Relaxed structures from a DFT study of Ru at the Σ3 (111)[1-10] symmetric tilt grain boundary in bcc Mo

They can include metastable forms and reference structures, such as a clean host or a free molecule. Learned potentials proposed many of the starting structures, and made any amorphous part.

A periodic cell (119 Mo and 1 Ru atoms), relaxed in r2SCAN with the first 20 atoms held:
120
Lattice="8.9117 0 0 4.4559 7.7178 0 0 0 27.8113" pbc="T T T"
Mo 3.343 1.931 0.007
Mo 7.799 1.931 0.007
Mo 5.571 5.79 0.007
Mo 10.027 5.79 0.007
Mo 1.059 0.777 1.217
Mo 5.514 0.777 1.217
Mo 3.287 4.636 1.217
Mo 7.742 4.636 1.217
Mo 5.517 3.34 1.918
Mo 9.973 3.34 1.918
Mo 7.745 7.199 1.918
Mo 12.201 7.199 1.918
Mo 5.622 3.091 25.906
Mo 10.078 3.091 25.906
Mo 7.85 6.95 25.906
Mo 12.306 6.95 25.906
Mo 1.17 0.511 26.603
Mo 5.626 0.511 26.603
Mo 3.398 4.37 26.603
Mo 7.854 4.37 26.603
Mo 3.287 2.062 2.86
Mo 7.743 2.061 2.86
Mo 5.515 5.921 2.86
Mo 9.971 5.92 2.86
Mo 1.065 0.766 3.792
Mo 5.521 0.767 3.792
Mo 3.293 4.625 3.792
Mo 7.749 4.625 3.792
Mo 5.519 3.345 4.682
Mo 9.975 3.344 4.683
Mo 7.747 7.204 4.683
Mo 12.203 7.204 4.684
Mo 3.291 2.053 5.587
Mo 7.749 2.053 5.587
Mo 5.52 5.913 5.586
Mo 9.976 5.913 5.586
Mo 1.066 0.767 6.508
Mo 5.522 0.766 6.507
Mo 3.294 4.625 6.507
Mo 7.75 4.625 6.507
Mo 5.524 3.338 7.413
Mo 9.98 3.338 7.416
Mo 7.751 7.197 7.415
Mo 12.207 7.197 7.415
Mo 3.295 2.051 8.336
Mo 7.754 2.051 8.336
Mo 5.525 5.913 8.336
Mo 9.98 5.911 8.334
Mo 1.069 0.762 9.245
Mo 5.526 0.764 9.24
Mo 3.3 4.618 9.241
Mo 7.751 4.618 9.24
Mo 5.529 3.326 10.119
Mo 9.984 3.323 10.133
Mo 7.756 7.186 10.13
Mo 12.214 7.187 10.131
Mo 3.299 2.039 11.071
Mo 7.759 2.04 11.073
Mo 5.529 5.907 11.069
Mo 9.986 5.899 11.052
Mo 1.077 0.743 12.025
Mo 5.534 0.752 11.992
Mo 3.309 4.602 11.986
Mo 7.757 4.601 11.989
Mo 5.53 3.326 12.689
Mo 9.99 3.34 12.722
Mo 7.787 7.161 12.704
Mo 12.192 7.161 12.712
Mo 3.321 1.907 13.936
Mo 7.826 1.911 13.938
Mo 5.577 5.828 13.935
Mo 10.028 5.79 13.889
Mo 5.619 3.104 15.11
Mo 10.071 3.073 15.146
Mo 7.818 6.989 15.139
Mo 12.328 6.991 15.142
Mo 5.617 0.529 15.828
Mo 3.38 4.405 15.816
Mo 7.855 4.405 15.82
Ru 1.158 0.55 15.865
Mo 10.078 5.674 16.737
Mo 3.427 1.831 16.768
Mo 7.816 1.832 16.773
Mo 5.623 5.64 16.759
Mo 5.621 3.106 17.701
Mo 10.077 3.092 17.699
Mo 7.837 6.969 17.695
Mo 12.318 6.969 17.696
Mo 1.17 0.521 18.582
Mo 5.624 0.52 18.583
Mo 3.394 4.385 18.58
Mo 7.855 4.386 18.581
Mo 3.393 1.809 19.489
Mo 7.855 1.809 19.489
Mo 5.624 5.675 19.489
Mo 10.08 5.671 19.477
Mo 5.625 3.094 20.407
Mo 10.081 3.089 20.409
Mo 7.848 6.955 20.408
Mo 12.313 6.955 20.408
Mo 1.17 0.519 21.326
Mo 5.625 0.517 21.317
Mo 3.396 4.379 21.315
Mo 7.856 4.379 21.316
Mo 3.4 1.801 22.236
Mo 7.852 1.801 22.236
Mo 5.626 5.656 22.236
Mo 10.082 5.659 22.233
Mo 5.626 3.086 23.141
Mo 10.082 3.087 23.144
Mo 7.855 6.944 23.144
Mo 12.309 6.944 23.144
Mo 1.169 0.519 24.029
Mo 5.624 0.519 24.031
Mo 3.396 4.379 24.031
Mo 7.852 4.379 24.031
Mo 3.4 1.796 24.965
Mo 7.854 1.796 24.965
Mo 5.627 5.654 24.965
Mo 10.083 5.654 24.964

A slab (119 Mo and 1 Ru atoms), relaxed in r2SCAN with the first 20 atoms held:
120
Lattice="8.9117 0 0 4.4559 7.7178 0 0 0 39.11" pbc="T T F"
Mo 5.629 3.098 18.113
Mo 10.085 3.098 18.113
Mo 7.857 6.957 18.113
Mo 12.313 6.957 18.113
Mo 1.177 0.522 18.783
Mo 5.633 0.522 18.783
Mo 3.405 4.381 18.783
Mo 7.861 4.381 18.783
Mo 3.335 1.945 20.019
Mo 7.791 1.945 20.019
Mo 5.563 5.804 20.019
Mo 10.019 5.804 20.019
Mo 1.04 0.786 21.205
Mo 5.496 0.786 21.205
Mo 3.268 4.644 21.205
Mo 7.724 4.644 21.205
Mo 5.498 3.351 21.928
Mo 9.954 3.351 21.928
Mo 7.726 7.21 21.928
Mo 12.182 7.21 21.928
Mo 3.405 1.798 6.505
Mo 7.86 1.798 6.505
Mo 5.633 5.657 6.505
Mo 10.088 5.657 6.505
Mo 5.633 3.089 7.224
Mo 10.089 3.089 7.224
Mo 7.861 6.948 7.224
Mo 12.316 6.948 7.224
Mo 1.177 0.515 7.934
Mo 5.633 0.515 7.935
Mo 3.405 4.374 7.934
Mo 7.861 4.374 7.934
Mo 3.405 1.803 8.955
Mo 7.861 1.803 8.955
Mo 5.633 5.662 8.955
Mo 10.089 5.662 8.955
Mo 5.633 3.089 9.843
Mo 10.089 3.089 9.843
Mo 7.861 6.948 9.843
Mo 12.317 6.948 9.843
Mo 1.177 0.518 10.79
Mo 5.633 0.518 10.79
Mo 3.405 4.377 10.79
Mo 7.861 4.377 10.79
Mo 3.405 1.805 11.692
Mo 7.861 1.805 11.692
Mo 5.633 5.664 11.692
Mo 10.089 5.664 11.692
Mo 5.634 3.088 12.616
Mo 10.09 3.088 12.616
Mo 7.862 6.947 12.616
Mo 12.318 6.947 12.616
Mo 1.178 0.516 13.511
Mo 5.634 0.516 13.511
Mo 3.406 4.375 13.511
Mo 7.862 4.375 13.511
Mo 3.406 1.8 14.421
Mo 7.862 1.801 14.421
Mo 5.634 5.659 14.421
Mo 10.09 5.659 14.421
Mo 5.635 3.089 15.321
Mo 10.091 3.089 15.321
Mo 7.863 6.948 15.321
Mo 12.319 6.948 15.321
Mo 1.176 0.524 16.22
Mo 5.631 0.524 16.221
Mo 3.404 4.383 16.221
Mo 7.859 4.383 16.221
Mo 3.407 1.802 17.154
Mo 7.863 1.802 17.154
Mo 5.635 5.661 17.154
Mo 10.091 5.661 17.154
Mo 3.265 2.074 22.867
Mo 7.722 2.074 22.867
Mo 5.494 5.933 22.867
Mo 9.95 5.932 22.866
Mo 1.041 0.782 23.797
Mo 5.497 0.782 23.795
Mo 3.27 4.64 23.795
Mo 7.726 4.64 23.795
Mo 5.494 3.358 24.686
Mo 9.949 3.359 24.688
Mo 7.722 7.218 24.687
Mo 12.178 7.218 24.687
Mo 3.267 2.07 25.583
Mo 7.721 2.07 25.583
Mo 5.494 5.928 25.583
Mo 9.95 5.929 25.583
Mo 1.039 0.782 26.495
Mo 5.495 0.781 26.495
Mo 3.265 4.644 26.494
Mo 7.725 4.644 26.494
Mo 5.495 3.357 27.4
Mo 9.951 3.358 27.408
Mo 7.724 7.215 27.407
Mo 12.177 7.214 27.407
Mo 3.265 2.071 28.327
Mo 7.724 2.071 28.327
Mo 5.495 5.93 28.327
Mo 9.95 5.93 28.328
Mo 1.039 0.782 29.254
Mo 5.495 0.791 29.261
Mo 3.275 4.636 29.262
Mo 7.714 4.635 29.262
Mo 5.495 3.355 30.131
Mo 9.951 3.356 30.154
Mo 7.724 7.213 30.154
Mo 12.177 7.213 30.154
Mo 3.265 2.063 31.141
Mo 7.725 2.063 31.141
Mo 5.495 5.926 31.143
Mo 9.951 5.92 31.123
Mo 1.039 0.782 31.878
Mo 5.495 0.783 31.9
Mo 3.267 4.641 31.899
Mo 7.722 4.641 31.899
Ru 5.495 3.348 32.561
Mo 9.951 3.359 32.607
Mo 7.733 7.203 32.607
Mo 12.169 7.203 32.607

A slab (120 Mo and 1 Ru atoms), relaxed in r2SCAN with the first 20 atoms held:
121
Lattice="8.9117 0 0 4.4559 7.7178 0 0 0 39.11" pbc="T T F"
Mo 5.629 3.098 18.113
Mo 10.085 3.098 18.113
Mo 7.857 6.957 18.113
Mo 12.313 6.957 18.113
Mo 1.177 0.522 18.783
Mo 5.633 0.522 18.783
Mo 3.405 4.381 18.783
Mo 7.861 4.381 18.783
Mo 3.335 1.945 20.019
Mo 7.791 1.945 20.019
Mo 5.563 5.804 20.019
Mo 10.019 5.804 20.019
Mo 1.04 0.786 21.205
Mo 5.496 0.786 21.205
Mo 3.268 4.644 21.205
Mo 7.724 4.644 21.205
Mo 5.498 3.351 21.928
Mo 9.954 3.351 21.928
Mo 7.726 7.21 21.928
Mo 12.182 7.21 21.928
Mo 3.407 1.807 6.502
Mo 7.863 1.807 6.502
Mo 5.635 5.665 6.502
Mo 10.09 5.665 6.502
Mo 5.635 3.097 7.222
Mo 10.091 3.097 7.222
Mo 7.863 6.956 7.222
Mo 12.319 6.956 7.222
Mo 1.179 0.522 7.932
Mo 5.635 0.522 7.932
Mo 3.407 4.382 7.932
Mo 7.863 4.382 7.932
Mo 3.407 1.81 8.953
Mo 7.863 1.81 8.953
Mo 5.635 5.669 8.953
Mo 10.091 5.669 8.953
Mo 5.635 3.095 9.841
Mo 10.091 3.095 9.841
Mo 7.863 6.954 9.841
Mo 12.319 6.954 9.841
Mo 1.179 0.524 10.788
Mo 5.635 0.524 10.788
Mo 3.407 4.383 10.788
Mo 7.863 4.383 10.788
Mo 3.407 1.811 11.691
Mo 7.863 1.811 11.691
Mo 5.635 5.669 11.691
Mo 10.09 5.67 11.691
Mo 5.635 3.093 12.614
Mo 10.091 3.093 12.614
Mo 7.863 6.952 12.614
Mo 12.319 6.952 12.614
Mo 1.179 0.52 13.51
Mo 5.635 0.52 13.51
Mo 3.407 4.379 13.51
Mo 7.863 4.379 13.51
Mo 3.407 1.804 14.42
Mo 7.863 1.804 14.419
Mo 5.635 5.663 14.419
Mo 10.091 5.663 14.419
Mo 5.635 3.092 15.32
Mo 10.091 3.092 15.32
Mo 7.863 6.951 15.32
Mo 12.319 6.95 15.32
Mo 1.176 0.526 16.219
Mo 5.632 0.526 16.219
Mo 3.404 4.385 16.219
Mo 7.86 4.385 16.22
Mo 3.407 1.802 17.155
Mo 7.863 1.802 17.154
Mo 5.635 5.662 17.154
Mo 10.091 5.662 17.154
Mo 3.266 2.074 22.858
Mo 7.722 2.075 22.865
Mo 5.495 5.933 22.865
Mo 9.948 5.933 22.866
Mo 1.043 0.783 23.799
Mo 5.496 0.783 23.799
Mo 3.27 4.64 23.799
Mo 7.726 4.641 23.797
Mo 5.493 3.359 24.686
Mo 9.95 3.359 24.685
Mo 7.722 7.22 24.685
Mo 12.177 7.218 24.681
Mo 3.266 2.073 25.596
Mo 7.722 2.074 25.588
Mo 5.497 5.93 25.587
Mo 9.947 5.93 25.587
Mo 1.03 0.779 26.497
Mo 5.504 0.779 26.497
Mo 7.723 4.644 26.497
Mo 3.267 4.654 26.497
Mo 5.494 3.359 27.412
Mo 9.952 3.359 27.412
Mo 7.723 7.217 27.411
Mo 12.179 7.217 27.404
Mo 3.267 2.073 28.281
Mo 7.723 2.076 28.337
Mo 5.498 5.93 28.338
Mo 9.947 5.93 28.338
Mo 7.723 4.644 29.245
Mo 1.026 0.777 29.252
Mo 5.508 0.777 29.252
Mo 3.267 4.66 29.255
Mo 5.48 3.349 30.167
Mo 9.966 3.349 30.167
Mo 7.723 7.234 30.167
Mo 12.179 7.216 30.164
Mo 3.267 2.071 31.005
Mo 7.723 2.098 31.17
Mo 5.523 5.913 31.172
Mo 9.924 5.913 31.172
Mo 1.014 0.772 31.915
Mo 5.52 0.771 31.915
Mo 7.723 4.64 31.902
Mo 3.267 4.672 31.917
Mo 5.497 3.355 32.675
Mo 9.949 3.356 32.675
Mo 7.724 7.212 32.672
Mo 12.179 7.216 32.651
Ru 3.267 2.066 33.354

A slab (119 Mo and 1 Ru atoms), relaxed in r2SCAN with the first 20 atoms held:
120
Lattice="8.9117 0 0 4.4559 7.7178 0 0 0 39.11" pbc="T T F"
Mo 5.629 3.098 18.113
Mo 10.085 3.098 18.113
Mo 7.857 6.957 18.113
Mo 12.313 6.957 18.113
Mo 1.177 0.522 18.783
Mo 5.633 0.522 18.783
Mo 3.405 4.381 18.783
Mo 7.861 4.381 18.783
Mo 3.335 1.945 20.019
Mo 7.791 1.945 20.019
Mo 5.563 5.804 20.019
Mo 10.019 5.804 20.019
Mo 1.04 0.786 21.205
Mo 5.496 0.786 21.205
Mo 3.268 4.644 21.205
Mo 7.724 4.644 21.205
Mo 5.498 3.351 21.928
Mo 9.954 3.351 21.928
Mo 7.726 7.21 21.928
Mo 12.182 7.21 21.928
Mo 3.407 1.809 6.503
Mo 7.863 1.809 6.503
Mo 5.635 5.668 6.503
Mo 10.091 5.668 6.503
Mo 5.635 3.099 7.224
Mo 10.091 3.099 7.224
Mo 7.863 6.958 7.224
Mo 12.319 6.958 7.224
Mo 1.179 0.525 7.933
Mo 5.635 0.525 7.933
Mo 3.407 4.384 7.933
Mo 7.863 4.384 7.933
Mo 3.408 1.812 8.954
Mo 7.863 1.812 8.954
Mo 5.635 5.671 8.954
Mo 10.091 5.671 8.954
Mo 5.635 3.097 9.842
Mo 10.091 3.097 9.842
Mo 7.863 6.956 9.842
Mo 12.319 6.956 9.842
Mo 1.179 0.526 10.789
Mo 5.635 0.526 10.789
Mo 3.407 4.385 10.789
Mo 7.863 4.385 10.789
Mo 3.407 1.812 11.691
Mo 7.863 1.812 11.691
Mo 5.635 5.671 11.691
Mo 10.091 5.671 11.691
Mo 5.635 3.095 12.615
Mo 10.091 3.095 12.615
Mo 7.863 6.954 12.615
Mo 12.319 6.954 12.615
Mo 1.179 0.521 13.51
Mo 5.635 0.521 13.511
Mo 3.407 4.38 13.51
Mo 7.863 4.38 13.51
Mo 3.407 1.805 14.42
Mo 7.864 1.805 14.42
Mo 5.635 5.664 14.42
Mo 10.091 5.664 14.42
Mo 5.636 3.093 15.32
Mo 10.092 3.093 15.32
Mo 7.864 6.952 15.32
Mo 12.319 6.952 15.32
Mo 1.176 0.527 16.22
Mo 5.632 0.527 16.22
Mo 3.404 4.386 16.22
Mo 7.86 4.386 16.22
Mo 3.407 1.803 17.154
Mo 7.863 1.803 17.154
Mo 5.635 5.662 17.154
Mo 10.091 5.662 17.154
Mo 3.266 2.074 22.864
Mo 7.722 2.074 22.864
Mo 5.494 5.933 22.864
Mo 9.95 5.933 22.865
Mo 1.042 0.783 23.797
Mo 5.498 0.783 23.799
Mo 3.27 4.641 23.799
Mo 7.725 4.641 23.799
Mo 5.494 3.36 24.685
Mo 9.95 3.36 24.686
Mo 7.722 7.219 24.686
Mo 12.178 7.219 24.686
Mo 3.268 2.073 25.586
Mo 7.721 2.073 25.586
Mo 5.494 5.93 25.585
Mo 9.95 5.931 25.583
Mo 1.039 0.786 26.489
Mo 5.495 0.786 26.496
Mo 3.268 4.644 26.496
Mo 7.723 4.644 26.496
Mo 5.496 3.36 27.41
Mo 9.951 3.368 27.406
Mo 7.73 7.214 27.406
Mo 12.172 7.214 27.406
Mo 3.261 2.07 28.334
Mo 7.73 2.07 28.334
Mo 5.495 5.94 28.334
Mo 9.951 5.933 28.333
Mo 1.039 0.786 29.205
Mo 5.495 0.786 29.269
Mo 3.268 4.644 29.269
Mo 7.723 4.644 29.269
Mo 9.951 3.348 30.141
Mo 5.495 3.359 30.138
Mo 7.713 7.223 30.141
Mo 12.189 7.223 30.141
Mo 3.289 2.08 31.189
Mo 7.702 2.08 31.189
Mo 5.496 5.904 31.188
Mo 9.951 5.928 31.181
Ru 1.04 0.783 31.769
Mo 5.495 0.77 31.895
Mo 3.254 4.651 31.895
Mo 7.737 4.651 31.895
Mo 9.952 3.319 32.583
Mo 5.496 3.352 32.593
Mo 7.696 7.228 32.585
Mo 12.207 7.228 32.585
